Relaxed crystal structures

LiAlH4 (I41/a), relaxed in r2SCAN+rVV10:
{"group": "I4_1/a", "origin": 2, "cell": {"a": 4.544, "c": 10.201}, "sites": [["Li", "4a", 0, 0.25, 0.125], ["Al", "4b", 0, 0.25, 0.625], ["H", "16f", 0.1745, 0.0036, 0.292]]}

KGaH4 (I41/amd), relaxed in r2SCAN+rVV10:
{"group": "I4_1/amd", "origin": 2, "cell": {"a": 5.097, "c": 13.176}, "sites": [["K", "4a", 0, 0.75, 0.125], ["Ga", "4b", 0, 0.25, 0.375], ["H", "16h", 0, 0.0069, 0.6924]]}

LiAlH4 (P21/c), relaxed in r2SCAN+rVV10:
{"group": "P2_1/c", "cell": {"a": 5.108, "b": 4.233, "c": 5.042, "beta": 112.85}, "sites": [["Al", "2a", 0, 0, 0], ["Li", "2d", 0.5, 0, 0.5], ["H", "4e", 0.8689, 0.2756, 0.1816], ["H", "4e", 0.3165, 0.1758, 0.1255]]}

LiGaH4 (P2/c), relaxed in r2SCAN+rVV10:
{"group": "P2/c", "cell": {"a": 4.132, "b": 6.815, "c": 4.586, "beta": 88.46}, "sites": [["Li", "2f", 0.5, 0.6598, 0.25], ["Ga", "2e", 0, 0.2752, 0.25], ["H", "4g", 0.2058, 0.1579, 0.0116], ["H", "4g", 0.253, 0.4133, 0.4121]]}

LiInH4 (I41/a), relaxed in r2SCAN+rVV10:
{"group": "I4_1/a", "origin": 2, "cell": {"a": 4.746, "c": 11.651}, "sites": [["Li", "4a", 0, 0.25, 0.125], ["In", "4b", 0, 0.25, 0.625], ["H", "16f", 0.1841, 0.0215, 0.2983]]}

LiGaH4 (I41/amd), relaxed in r2SCAN+rVV10:
{"group": "I4_1/amd", "origin": 2, "cell": {"a": 6.579, "c": 5.634}, "sites": [["Li", "4a", 0, 0.75, 0.125], ["Ga", "4b", 0, 0.25, 0.375], ["H", "16h", 0, 0.0595, 0.2025]]}

LiGaH4 (P21/c), relaxed in r2SCAN+rVV10:
{"group": "P2_1/c", "cell": {"a": 5.077, "b": 4.324, "c": 5.173, "beta": 114.29}, "sites": [["Ga", "2a", 0, 0, 0], ["Li", "2d", 0.5, 0, 0.5], ["H", "4e", 0.8678, 0.2756, 0.1816], ["H", "4e", 0.3153, 0.1797, 0.1248]]}

LiAlH4 (Cmmm), relaxed in r2SCAN+rVV10:
{"group": "Cmmm", "cell": {"a": 5.837, "b": 6.343, "c": 2.745}, "sites": [["Al", "2a", 0, 0, 0], ["Li", "2c", 0.5, 0, 0.5], ["H", "4g", 0.2848, 0, 0], ["H", "4j", 0, 0.1793, 0.5]]}

LiGaH4 (P-43m), relaxed in r2SCAN+rVV10:
{"group": "P-43m", "cell": {"a": 4.028}, "sites": [["Ga", "1a", 0, 0, 0], ["Li", "1b", 0.5, 0.5, 0.5], ["H", "4e", 0.2272, 0.2272, 0.2272]]}

KInH4 (I41/a), relaxed in r2SCAN+rVV10:
{"group": "I4_1/a", "origin": 2, "cell": {"a": 5.484, "c": 12.952}, "sites": [["K", "4a", 0, 0.25, 0.125], ["In", "4b", 0, 0.25, 0.625], ["H", "16f", 0.1048, -0.0031, 0.2987]]}
